Relaxed structures: amorphous Si25Ag20Ga5S50

A learned potential made each cell by melting and quenching, and DFT then relaxed it at 0 K.

A cell of the glass, with its volume free (Ag19Ga5S48Si24), relaxed in r2SCAN+rVV10:
96
Lattice="12.7253 0 0 0 12.7253 0 0 0 12.7253" pbc="T T T"
Ag 8.426 6.918 0.082
S 0.806 12.404 0.07
Si 11.638 8.957 0.25
Ag 11.073 12.171 0.201
S 4.886 1.235 0.636
Ag 2.232 1.74 0.579
S 11.087 6.906 0.664
S 2.588 7.381 0.932
S 9.89 10.04 0.856
Si 9.012 1.792 1.339
S 7.488 3.345 1.326
S 1.006 4.5 1.424
S 3.643 10.674 1.383
Si 1.561 11.175 1.55
S 6.605 7.152 1.823
S 0.269 9.426 1.933
Si 6.319 1.768 2.179
S 10.816 2.383 2.292
Si 2.22 5.93 2.392
S 7.856 0.365 2.55
S 4.155 5.094 2.742
Ag 8.384 5.475 2.7
Ga 10.815 10.444 3.004
Ag 11.622 0.206 3.054
S 2.363 2.016 3.167
Ag 10.975 6.289 3.157
S 1.193 11.759 3.602
Si 6.47 7.965 3.712
Si 3.733 3.456 3.947
Ga 10.172 4.007 3.918
S 1.062 6.675 4.012
S 5.657 2.55 4.14
S 4.382 8.3 4.094
S 7.498 9.85 4.069
Si 2.722 0.288 4.41
S 10.653 8.414 4.539
S 4.51 11.944 4.715
S 12.23 3.597 5.106
S 7.497 6.808 5.234
Si 8.664 8.606 5.315
Ag 10.591 11.734 5.264
S 8.642 2.808 5.416
Si 2.126 6.153 5.792
Ag 12.226 1.187 5.916
S 2.928 4.109 5.854
Si 3.57 8.036 6.074
Ag 5.782 0.958 6.248
S 2.149 9.637 6.216
S 2.024 0.714 6.337
Si 9.734 1.166 6.447
Ag 11.916 9.589 6.388
S 8.074 12.327 6.377
Ga 3.408 11.543 6.863
Si 11.991 4.498 7.019
S 10.165 5.693 7.215
S 0.571 6.237 7.251
Ga 8.664 3.997 7.45
S 8.724 9.038 7.44
S 4.885 8.139 7.705
Ag 11.719 11.944 7.827
Ag 4.32 3.864 7.95
Si 8.297 11.101 8.133
S 9.673 2.16 8.439
S 6.741 4.887 8.371
Ag 0.925 10.014 8.42
Si 5.307 1.697 8.506
Si 11.749 2.974 8.895
Ag 7.375 7.208 8.945
Si 4.559 12.314 8.93
S 0.167 1.144 9.004
S 6.296 10.749 9.028
Ag 2.849 1.705 9.18
Ag 10.988 9.589 9.194
S 2.986 5.615 9.306
Ag 10.813 6.854 9.408
S 9.606 11.756 9.54
Ga 3.608 7.796 9.624
S 6.718 1.908 10.156
Si 6.837 4.024 10.431
S 1.81 9.073 10.513
Ag 11.015 4.365 10.718
Si 12.446 8.428 10.773
S 8.343 8.575 10.809
S 3.598 11.841 10.864
Si 6.556 9.621 10.966
S 2.043 2.957 11.154
Si 3.237 4.668 11.196
Ag 11.697 1.655 11.258
S 8.591 4.794 11.266
S 4.917 8.39 11.381
Si 12.285 6.213 11.616
S 5.309 4.772 11.776
S 9.405 1.14 12.141
Si 1.688 5.773 12.507
S 6.703 11.097 12.534
Si 4.736 11.874 12.666

A cell of the glass, with its volume free (Ag21Ga5S52Si26), relaxed in r2SCAN+rVV10:
104
Lattice="13.1654 0 0 0 13.1654 0 0 0 13.1654" pbc="T T T"
S 4.875 0.337 0.072
S 11.378 7.209 0.178
S 9.909 0.927 0.296
Ga 10.83 9.628 0.252
S 13.11 13.108 0.363
Si 6.394 6.502 0.472
S 5.683 10.187 0.454
S 9.512 4.399 0.684
Si 8.621 2.474 0.903
Ag 8.501 10.376 0.924
S 4.279 5.56 1
Ag 1.488 8.62 1.091
S 2.618 1.87 1.949
Si 3.923 0.193 1.975
Ag 4.913 3.391 1.953
Ag 8.047 7.651 2.013
Si 11.908 7.592 2.187
S 12.353 9.637 2.246
Ga 1.012 0.312 2.351
S 2.608 11.706 2.423
Ag 6.943 5.198 2.525
S 0.561 6.42 2.638
Ag 10.426 12.821 2.712
S 8.178 11.808 2.92
S 8.362 1.959 2.954
S 10.167 6.726 3.195
Si 6.277 2.167 3.548
S 5.367 0.136 3.558
S 6.449 9.078 3.647
S 3.603 7.101 3.784
S 12.703 3.199 3.91
S 12.609 12.896 3.95
Si 1.541 6.934 4.494
S 7.98 4.751 4.638
Si 7.886 10.542 4.55
S 3.131 2.964 4.849
S 9.808 9.64 4.795
Si 4.927 8.331 4.945
Ag 3.448 12.359 5.017
Si 12.196 1.494 5.132
Si 9.666 7.573 5.145
S 0.802 8.783 5.165
Si 1.107 3.414 5.394
Si 7.158 2.973 5.671
S 10.244 0.888 5.855
Si 7.705 6.448 5.892
S 4.074 10.023 5.9
S 1.108 5.489 6.048
S 7.286 11.513 6.323
S 11.141 6.783 6.461
S 5.805 7.209 6.521
S 0.398 1.882 6.717
Si 2.245 9.205 6.721
Si 3.929 2.559 6.81
Si 9.143 2.408 7.022
S 4.178 0.457 7.1
S 5.733 3.633 7.121
S 11.305 9.96 7.391
S 1.467 11.055 7.501
S 10.814 3.628 7.652
S 8.043 5.567 7.793
Ag 9.388 11.609 7.8
Si 10.149 5.637 7.962
Ag 6.995 9.826 8.133
S 2.715 3.2 8.337
Si 2.669 7.913 8.615
Si 12.982 10.128 8.577
Ag 6.113 0.24 8.662
S 8.312 1.624 8.847
Ga 2.491 5.462 8.809
Ag 9.663 8.895 9.035
S 0.51 8.15 9.166
Ag 3.188 12.724 9.185
S 0.316 4.868 9.465
Ag 4.534 9.074 9.76
Ag 5.736 6.535 9.902
S 10.442 6.461 9.889
S 0.479 0.037 10.167
S 10.401 12.22 10.183
Ga 7.208 8.63 10.316
Ag 7.992 3.598 10.378
Si 12.361 11.476 10.367
Ag 10.137 1.599 10.72
S 3.97 4.998 10.713
Ga 8.18 6.225 10.653
S 6.64 12.043 10.742
S 3.384 11.151 11.093
Ag 8.981 10.429 11.239
Si 0.71 3.951 11.261
Ag 0.216 7.624 11.621
S 2.147 2.395 11.665
Si 0.384 1.251 11.928
S 12.113 2.865 11.896
S 12.689 10.174 12.044
Si 5.115 11.667 12.161
Si 5.63 8.379 12.342
Ag 8.178 13.005 12.266
Si 3.198 5.968 12.415
S 3.255 8.111 12.39
Ag 8.67 8.048 12.522
Si 7.758 4.863 12.665
S 1.136 5.458 12.757
S 6.835 2.823 12.916
Ag 1.766 11.209 13.016

A cell of the glass, with its volume free (Ag19Ga5S48Si24), relaxed in r2SCAN+rVV10:
96
Lattice="12.72 0 0 0 12.72 0 0 0 12.72" pbc="T T T"
S 1.272 0.063 0.138
Ga 11.842 3.34 0.256
S 11.738 5.625 0.531
Ag 9.361 6.817 0.565
S 3.154 3.309 1.212
S 3.924 7.35 1.263
S 0.742 9.385 1.271
Ag 1.114 6.763 1.371
S 9.782 10.97 1.533
Si 4.146 1.447 1.661
Ga 6.071 8.103 1.687
S 7.624 0.563 1.814
Ag 11.911 12.346 1.781
S 11.932 2.224 2.23
Ag 11.05 9.006 2.426
Ag 9.41 2.649 2.513
S 7.766 6.843 2.539
S 3.351 12.582 2.759
Ag 11.314 6.223 2.935
S 5.483 9.948 2.939
Si 6.115 1.654 2.952
Si 8.587 11.822 3.062
Ga 1.319 10.738 3.153
S 7.023 3.593 3.436
Ag 1.015 0.635 3.605
Si 1.92 6.316 3.641
Si 7.263 10.138 4.061
Ag 0.42 8.287 4.197
Ag 3.129 9.187 4.192
Ag 11.405 3.775 4.251
S 1.41 4.318 4.302
S 3.956 6.678 4.319
Si 8.256 8.024 4.299
Ag 11.882 11.009 4.468
Si 10.571 8.045 4.699
S 9.784 12.45 4.754
S 6.141 0.832 4.902
Si 9.943 1.892 5.227
Si 7.6 2.395 5.179
Si 11.114 5.869 5.556
S 6.806 6.982 5.66
S 2.126 1.394 5.873
Ag 12.344 1.668 5.858
S 3.817 10.978 6.095
Si 2.12 3.456 6.155
S 7.363 10.573 6.16
Si 3.756 6.278 6.41
Ag 1.338 9.565 6.453
S 4.043 4.186 6.71
Ag 10.927 9.353 6.688
S 9.507 5.328 6.847
S 7.296 2.924 7.213
Si 0.12 5.887 7.229
Si 5.557 10.754 7.205
S 1.965 7.138 7.27
Si 5.647 7.245 7.437
Si 9.226 1.987 7.474
S 12.367 11.228 7.504
S 0.725 3.887 7.71
Ag 2.19 12.04 7.661
S 9.153 12.61 7.96
S 9.077 8.614 8.492
S 5.736 12.486 8.538
S 5.432 9.086 8.576
Ga 9.828 6.392 8.816
S 10.51 2.84 8.95
S 6.327 5.843 8.928
S 12.082 6.741 9.014
Ag 2.941 9.605 9.018
Si 7.72 0.006 9.458
S 2.294 0.833 9.582
Si 11.857 10.884 9.551
Si 9.806 9.758 10.147
S 3.659 3.715 10.201
S 7.342 1.981 10.27
S 0.803 9.696 10.345
S 11.604 0.079 10.431
Ag 4.095 12.027 10.406
Si 9.154 3.213 10.528
Si 4.878 5.446 10.463
S 3.471 7.09 10.63
S 8.99 5.331 10.712
S 8.207 11.187 10.875
Si 0.774 0.963 10.993
S 0.488 3.035 11.231
Ag 12.501 7.392 11.504
S 10.32 8.737 11.871
Si 4.381 3.247 12.16
S 5.886 4.789 12.237
Si 4.44 8.257 12.153
S 6.54 8.328 12.16
S 3.859 10.331 12.169
Ga 1.594 10.612 12.307
S 5.025 1.214 12.404
Ag 9.866 12.707 12.362
S 9.694 2.565 12.483

A cell of the glass, with its volume free (Ag21Ga5S52Si26), relaxed in r2SCAN+rVV10:
104
Lattice="13.1257 0 0 0 13.1257 0 0 0 13.1257" pbc="T T T"
Si 0.641 12.839 0.197
S 4.924 9.997 0.292
S 4.025 0.339 0.471
S 1.628 10.905 0.586
Si 8.621 2.464 0.745
S 2.389 7.121 0.84
Si 6.998 10.642 0.842
S 11.932 8.476 0.875
S 9.539 0.509 1.125
Ag 5.427 4.543 1.146
Si 3.588 11.562 1.147
Si 1.626 5.151 1.152
S 9.748 4.224 1.355
Ag 10.432 10.418 1.547
S 8.193 9.172 1.695
S 12.816 5.204 1.989
Ga 8.505 6.273 2.005
Ag 5.961 7.333 2.097
S 3.048 4.032 2.231
S 6.884 12.265 2.181
Si 6.954 2.96 2.392
Si 13.101 0.212 2.474
Si 12.163 7.233 2.51
S 11.784 1.845 3.141
S 5.233 1.919 3.174
S 3.782 10.968 3.226
S 12.283 11.441 3.194
S 10.299 6.948 3.545
Ag 6.725 5.148 3.619
S 1.572 0.327 3.917
Si 5.706 11.657 3.851
S 4.33 7.432 4.026
S 0.356 7.966 4.034
S 8.416 2.963 4.137
Ag 10.559 4.415 4.076
Ga 2.947 5.41 4.096
Ag 7.734 8.423 4.129
Si 5.815 0.639 4.751
Si 13.096 12.479 4.947
Si 11.314 0.873 5.013
S 9.457 12.871 5.058
Si 1.086 6.328 5.278
S 6.524 10.342 5.306
Si 7.982 1.273 5.38
S 4.527 4.499 5.585
S 12.561 4.838 5.625
Si 5.217 6.517 5.768
S 7.328 6.472 5.81
Ag 4.188 9.931 6.085
S 4.497 0.827 6.41
S 10.977 2.184 6.645
S 11.643 9.774 6.634
Si 0.208 11.117 6.815
S 1.388 2.036 6.949
Si 12.797 3.23 7.081
Ag 1.935 7.461 7.217
S 2.01 10.153 7.298
S 7.792 2.047 7.377
Ag 12.284 7.197 7.351
S 4.471 7.619 7.433
Ag 2.895 3.986 7.5
Ag 6.418 11.112 7.673
Si 5.832 1.44 7.975
Ag 7.89 5.799 8.274
S 9.877 7.365 8.362
S 12.448 12.31 8.451
Si 11.16 10.539 8.606
S 5.102 3.263 8.882
S 9.143 11.024 8.879
S 12.344 3.7 9.101
Si 13.021 5.749 9.173
Ga 5.905 7.114 9.239
Ag 2.205 1.665 9.335
Ag 2.681 11.391 9.288
S 5.919 12.969 9.313
S 2.101 5.535 9.355
S 6.117 9.444 9.772
S 12.131 9.4 10.094
Si 10.772 7.717 10.203
S 9.05 4.358 10.436
Ga 8.196 9.849 10.642
Ag 0.561 12.814 10.612
S 9.381 0.76 10.684
Si 4.133 2.793 10.8
Ag 6.674 5.22 10.769
S 2.985 8.322 10.91
Ag 3.938 13.041 10.983
S 12.123 6.278 11.122
Ga 4.213 10.33 11.072
Si 2.914 4.772 11.199
Si 9.435 2.708 11.631
Ag 6.763 0.652 11.678
S 9.342 8.192 11.717
Ag 2.02 1.465 12.211
S 11.564 2.426 12.239
S 5.753 2.892 12.178
Si 3.656 6.769 12.229
Ag 0.615 8.117 12.223
S 7.857 11.484 12.236
Si 10.637 0.535 12.442
S 1.315 4.015 12.444
Ag 9.203 5.78 12.578
S 11.856 11.906 12.552
S 5.694 6.689 12.755

A cell of the glass, with its volume free (Ag19Ga5S48Si24), relaxed in r2SCAN+rVV10:
96
Lattice="12.6692 0 0 0 12.6692 0 0 0 12.6692" pbc="T T T"
Ag 4.365 6.714 0.013
Si 2.47 0.893 0.33
Si 4.502 2.105 0.297
S 10.414 10.208 0.349
Ag 7.869 10.991 0.262
Si 12.101 6.235 0.364
Si 7.385 5.873 0.844
S 10.586 1.428 0.883
S 3.758 8.912 1.017
Ag 2.869 4.811 1.328
S 0.012 8.03 1.534
S 7.246 9.128 1.875
S 10.916 5.23 2.002
Si 10.636 8.798 1.975
S 4.597 11.696 2.001
S 7.831 0.261 2.074
S 5.726 5.75 2.104
Si 9.279 6.797 2.087
Ag 8.611 2.759 2.155
Si 5.344 9.685 2.307
S 5.068 2.314 2.354
S 0.04 12.063 2.415
Si 1.636 0.805 2.521
S 1.185 2.951 2.689
Si 5.932 0.419 2.878
Ag 11.331 2.588 3.057
S 2.251 5.906 3.46
Ga 12.631 6.562 3.526
S 10.695 9.763 3.809
Ag 9.108 11.723 3.798
S 8.513 6.91 4.147
S 7.713 3.582 4.333
S 2.434 0.27 4.421
Si 2.21 3.966 4.357
Si 0.697 11.616 4.385
Ga 5.825 5.141 4.498
S 4.865 9.455 4.466
S 1.424 9.631 4.533
S 10.338 1.167 4.847
S 5.8 0.292 5.1
S 4.046 3.492 5.125
Ag 11.301 4.751 5.225
Si 8.941 5.078 5.293
Ag 5.858 7.406 5.45
Ag 11.79 7.758 5.464
Si 6.04 10.831 5.665
Si 11.935 0.192 5.812
S 0.81 3.961 6.013
Ag 9.255 8.562 6.046
S 8.086 10.751 5.953
Ag 8.197 0.989 6.406
Si 1.056 9.153 6.644
Ag 4.031 1.455 6.725
Si 0.463 1.953 6.865
S 2.796 7.89 7.094
Si 7.663 5.437 7.33
S 6.638 3.593 7.382
S 11.17 11.761 7.484
S 1.906 10.97 7.616
Ag 10.98 6.051 7.693
S 5.38 10.588 7.713
S 6.755 7.319 7.797
S 11.307 2.606 7.92
Ag 11.564 8.782 7.919
Si 3.499 9.64 8.107
S 2.015 1.696 8.24
Ga 9.002 7.897 8.491
S 4.031 5.049 8.675
Si 10.461 0.67 8.817
S 8.466 0.911 8.943
Si 5.579 3.776 9.27
Ag 1.823 4.092 9.262
Si 12.059 4.279 9.297
S 8.801 5.339 9.252
S 5.132 1.674 9.353
Ag 0.128 6.654 9.7
Ag 1.262 12.356 9.679
S 3.568 9 10.146
Ag 2.883 6.618 10.228
S 8.839 9.398 10.198
S 12.43 9.082 10.296
S 11.541 0.107 10.584
Si 7.163 4.931 10.7
S 10.913 3.656 11.026
S 6.076 11.297 11.183
Si 10.57 8.892 11.275
Ga 5.662 0.806 11.358
S 6.742 6.85 11.629
Ag 1.097 4.985 11.793
Si 11.672 1.858 11.881
S 10.316 6.852 11.913
Ga 4.101 10.431 11.921
S 2.208 11.735 11.928
S 1.128 2.281 11.988
S 4.055 3.959 12.034
S 7.893 3.986 12.51

A cell of the glass, with its volume free (Ag21Ga5S52Si26), relaxed in r2SCAN+rVV10:
104
Lattice="13.0711 0 0 0 13.0711 0 0 0 13.0711" pbc="T T T"
Ag 8.523 5.597 0.077
S 11.006 6.141 0.633
Ag 9.467 0.052 0.708
S 1.247 0.453 0.793
S 12.849 9.409 0.864
Ga 10.708 8.434 0.958
Ga 3.417 12.786 1.017
S 7.162 7.571 1.319
S 3.377 10.501 1.391
S 1.193 5.206 1.711
Si 2.858 6.568 1.661
Ag 10.989 2.531 1.763
S 8.557 11.077 2.045
S 8.614 1.943 2.112
Si 8.675 8.793 2.304
Ag 5.244 9.007 2.256
S 4.229 4.971 2.368
Ag 12.853 11.363 2.41
S 4.666 0.809 2.514
Si 11.235 5.743 2.713
Ag 6.048 11.951 3.119
S 2.627 7.965 3.278
Si 2.349 4.506 3.423
S 9.285 5.185 3.38
Ag 6.025 6.218 3.448
S 12.178 3.983 3.564
S 11.942 7.475 3.616
S 11.245 12.668 3.832
Si 9.397 11.728 3.966
S 1.808 11.912 4.129
Si 8.336 1.933 4.169
Ga 3.288 0.636 4.31
S 1.944 2.633 4.349
S 6.672 3.225 4.399
Si 7.762 8.985 4.489
S 5.907 9.899 4.504
Si 2.051 6.463 4.729
Si 10.513 4.368 4.94
S 7.868 13.005 4.858
S 7.589 6.952 5.204
S 12.851 9.534 5.322
S 9.393 10.095 5.365
S 9.881 2.449 5.621
Si 0.053 7.294 5.712
Si 1.414 10.809 5.94
S 4.673 0.307 6.047
Ag 3.49 3.486 6.116
Ag 11.841 0 6.279
Si 5.85 3.84 6.338
S 3.53 6.307 6.264
S 3.207 9.684 6.331
Si 11.565 5.67 6.65
Si 6.756 6.012 6.99
S 0.177 2.228 7.31
Ag 7.615 11.931 7.263
Si 2.765 7.902 7.474
Ag 11.579 10.449 7.528
Ag 4.844 11.203 7.608
S 0.796 11.926 7.581
S 6.632 9.42 7.814
S 8.545 5.205 7.9
S 0.748 7.62 7.88
Ag 8.83 1.675 8.03
S 6.541 2.604 8.012
Si 12.222 3.906 8.195
S 9.922 12.491 8.168
Ga 4.737 0.932 8.25
Si 10.141 6.576 8.297
S 9.809 8.714 8.459
Si 5.97 7.589 8.595
S 3.412 2.836 8.789
Si 1.36 2.493 9.101
Ag 2.797 12.247 9.22
S 10.506 3.187 9.325
S 3.913 7.728 9.253
S 0.683 4.475 9.554
Ag 7.642 10.434 9.894
Ag 5.494 12.438 10.058
Si 8.826 12.518 10.116
Ag 6.673 4.123 10.221
S 10.859 6.368 10.341
S 7.048 6.807 10.265
S 12.383 9.724 10.278
S 0.9 0.87 10.402
Si 10.661 8.493 10.436
Ag 7.346 1.357 10.654
Ga 4.452 3.356 11.312
Si 10.389 2.507 11.443
S 2.134 10.609 11.366
S 10.378 0.293 11.502
Ag 5.058 5.988 11.561
S 1.378 7.289 11.625
S 5.579 10.525 11.83
Si 0.567 9.265 11.935
S 4.085 0.653 12.034
S 8.492 3.327 12.001
Ag 7.077 8.542 12.025
Ag 13.044 5.219 12.139
S 9.601 9.235 12.084
Si 2.054 1.419 12.165
S 2.354 3.484 12.268
Si 3.755 9.736 12.512
S 12.028 2.941 12.638
Si 3.369 7.365 12.59
